Relaxed structures: Fm-3m Pt(111) on P21/m HfS3(001)

11 cells of Pt(111) on 4 of HfS3(001), with [2-31] along [010]; the film is strained by +3.0% and −3.6% in the plane and +0.5% along its normal. The learned potential PET-MAD placed the film on the substrate, for up to three pairs of terminations. DFT then relaxed up to 6 Å on each side of the interface, with the rest of the substrate held and the rest of the film rigid, and the same atoms of each slab alone.

The interface (Hf24Pt66S72), relaxed in r2SCAN+rVV10:
162
Lattice="7.1818 0 0 0 10.1914 0 0 0 50.4" pbc="T T F"
S 0.893 1.917 6.568
S 4.484 1.917 6.568
S 0.899 4.937 6.559
S 4.49 4.937 6.559
S 0.893 7.012 6.568
S 4.484 7.012 6.568
S 0.899 10.032 6.559
S 4.49 10.032 6.559
Hf 2.691 0.877 8.117
Hf 6.282 0.877 8.117
Hf 2.691 5.973 8.117
Hf 6.282 5.973 8.117
S 2.692 3.425 9.018
S 6.283 3.425 9.018
S 2.692 8.521 9.018
S 6.283 8.521 9.018
S 0.897 0.874 9.966
S 4.488 0.874 9.966
S 0.897 5.97 9.966
S 4.488 5.97 9.966
Hf 0.898 3.423 10.863
Hf 4.489 3.423 10.863
Hf 0.898 8.519 10.863
Hf 4.489 8.519 10.863
S 2.693 2.38 12.408
S 6.284 2.38 12.408
S 2.693 4.452 12.424
S 6.284 4.452 12.424
S 2.693 7.475 12.408
S 6.284 7.475 12.408
S 2.693 9.548 12.424
S 6.284 9.548 12.424
S 0.898 1.025 15.466
S 4.489 1.025 15.466
S 0.898 3.098 15.482
S 4.489 3.098 15.482
S 0.898 6.12 15.466
S 4.489 6.12 15.466
S 0.898 8.193 15.482
S 4.489 8.193 15.482
Hf 2.693 2.054 17.027
Hf 6.284 2.054 17.027
Hf 2.693 7.149 17.027
Hf 6.284 7.149 17.027
S 2.693 4.603 17.928
S 6.284 4.603 17.928
S 2.693 9.698 17.928
S 6.284 9.698 17.928
S 0.898 2.053 18.88
S 4.489 2.053 18.88
S 0.898 7.149 18.88
S 4.489 7.149 18.88
Hf 0.898 4.602 19.782
Hf 4.489 4.602 19.782
Hf 0.898 9.698 19.782
Hf 4.489 9.698 19.782
S 2.693 0.535 21.342
S 6.284 0.535 21.342
S 2.693 3.558 21.327
S 6.284 3.558 21.327
S 2.693 5.631 21.342
S 6.284 5.631 21.342
S 2.693 8.654 21.327
S 6.284 8.654 21.327
S 0.898 2.203 24.385
S 4.489 2.203 24.385
S 0.898 4.276 24.4
S 4.489 4.276 24.4
S 0.898 7.299 24.385
S 4.489 7.299 24.385
S 0.898 9.372 24.4
S 4.489 9.372 24.4
Hf 2.693 3.232 25.945
Hf 6.284 3.232 25.945
Hf 2.693 8.328 25.945
Hf 6.284 8.328 25.945
S 2.565 5.769 26.842
S 2.784 0.674 26.906
S 6.256 0.69 26.913
S 6.287 5.798 26.886
S 4.461 3.22 27.785
S 0.879 3.258 27.752
S 0.904 8.33 27.794
S 4.537 8.305 27.817
Hf 4.37 5.707 28.593
Hf 0.952 0.726 28.671
Hf 4.542 0.705 28.93
Hf 0.847 5.841 28.856
S 6.342 2.103 30.104
S 6.09 4.847 30.141
S 2.843 6.922 30.146
S 2.755 9.529 30.121
S 2.599 1.936 30.162
S 2.496 4.343 30.157
S 6.538 9.801 30.259
S 6.53 7.613 30.537
Pt 1.533 4.431 32.307
Pt 2.099 1.707 32.404
Pt 6.66 2.541 32.373
Pt 6.03 5.254 32.397
Pt 3.278 6.437 32.389
Pt 0.664 7.333 32.422
Pt 2.66 9.226 32.395
Pt 5.227 8.199 32.517
Pt 0.025 10.086 32.486
Pt 4.64 0.797 32.587
Pt 4.066 3.518 32.608
Pt 0.977 2.923 34.648
Pt 1.599 0.153 34.7
Pt 2.923 4.811 34.739
Pt 0.349 5.66 34.658
Pt 4.917 6.558 34.694
Pt 2.237 7.577 34.665
Pt 6.181 1.08 34.831
Pt 3.578 1.99 34.832
Pt 5.562 3.829 34.779
Pt 6.841 8.463 34.81
Pt 4.253 9.352 34.751
Pt 3.194 0.411 36.975
Pt 0.6 1.358 36.993
Pt 5.144 2.297 37.049
Pt 2.518 3.235 36.982
Pt 7.118 4.136 36.97
Pt 4.484 5.069 37.002
Pt 1.871 6.009 36.966
Pt 6.458 6.89 36.991
Pt 3.85 7.815 36.953
Pt 1.245 8.761 36.995
Pt 5.8 9.687 37.037
Pt 4.742 0.737 39.239
Pt 2.13 1.664 39.239
Pt 6.7 2.59 39.239
Pt 4.089 3.517 39.239
Pt 1.477 4.443 39.239
Pt 6.048 5.37 39.239
Pt 3.436 6.296 39.239
Pt 0.825 7.223 39.239
Pt 5.395 8.149 39.239
Pt 2.783 9.076 39.239
Pt 0.172 10.002 39.239
Pt 1.716 0.12 41.495
Pt 6.286 1.047 41.495
Pt 3.675 1.973 41.495
Pt 1.063 2.9 41.495
Pt 5.634 3.826 41.495
Pt 3.022 4.753 41.495
Pt 0.41 5.679 41.495
Pt 4.981 6.606 41.495
Pt 2.369 7.532 41.495
Pt 6.939 8.459 41.495
Pt 4.328 9.385 41.495
Pt 3.253 0.437 43.791
Pt 0.641 1.363 43.791
Pt 5.212 2.29 43.791
Pt 2.6 3.216 43.791
Pt 7.17 4.142 43.791
Pt 4.559 5.069 43.791
Pt 1.947 5.995 43.791
Pt 6.517 6.922 43.791
Pt 3.906 7.848 43.791
Pt 1.294 8.775 43.791
Pt 5.864 9.701 43.791

The strained slab of Fm-3m Pt(111) alone (Pt66), relaxed in r2SCAN+rVV10:
66
Lattice="7.1818 0 0 0 10.1914 0 0 0 25.6" pbc="T T F"
Pt 4.607 0.714 7.187
Pt 1.995 1.641 7.187
Pt 6.566 2.567 7.186
Pt 3.955 3.493 7.186
Pt 1.344 4.419 7.187
Pt 5.913 5.346 7.187
Pt 3.301 6.273 7.187
Pt 0.69 7.199 7.187
Pt 5.261 8.125 7.187
Pt 2.649 9.052 7.187
Pt 0.037 9.979 7.187
Pt 1.606 0.107 9.462
Pt 6.177 1.034 9.462
Pt 3.565 1.96 9.462
Pt 0.953 2.887 9.462
Pt 5.524 3.813 9.462
Pt 2.912 4.739 9.462
Pt 0.301 5.666 9.462
Pt 4.871 6.592 9.462
Pt 2.26 7.519 9.462
Pt 6.83 8.445 9.462
Pt 4.218 9.372 9.462
Pt 3.167 0.416 11.695
Pt 0.556 1.343 11.695
Pt 5.126 2.269 11.695
Pt 2.514 3.196 11.695
Pt 7.085 4.122 11.695
Pt 4.473 5.049 11.695
Pt 1.861 5.975 11.695
Pt 6.432 6.902 11.695
Pt 3.82 7.828 11.695
Pt 1.209 8.755 11.695
Pt 5.779 9.681 11.695
Pt 4.727 0.724 13.928
Pt 2.115 1.651 13.928
Pt 6.686 2.577 13.928
Pt 4.074 3.504 13.928
Pt 1.462 4.43 13.928
Pt 6.033 5.357 13.928
Pt 3.421 6.283 13.928
Pt 0.81 7.21 13.928
Pt 5.38 8.136 13.928
Pt 2.768 9.063 13.928
Pt 0.157 9.989 13.928
Pt 1.701 0.107 16.184
Pt 6.271 1.034 16.184
Pt 3.66 1.96 16.184
Pt 1.048 2.887 16.184
Pt 5.619 3.813 16.184
Pt 3.007 4.74 16.184
Pt 0.396 5.666 16.184
Pt 4.966 6.593 16.184
Pt 2.354 7.519 16.184
Pt 6.924 8.446 16.184
Pt 4.313 9.372 16.184
Pt 3.238 0.424 18.48
Pt 0.627 1.35 18.48
Pt 5.197 2.277 18.48
Pt 2.585 3.203 18.48
Pt 7.155 4.13 18.48
Pt 4.544 5.056 18.48
Pt 1.932 5.982 18.48
Pt 6.503 6.909 18.48
Pt 3.891 7.835 18.48
Pt 1.279 8.762 18.48
Pt 5.85 9.688 18.48
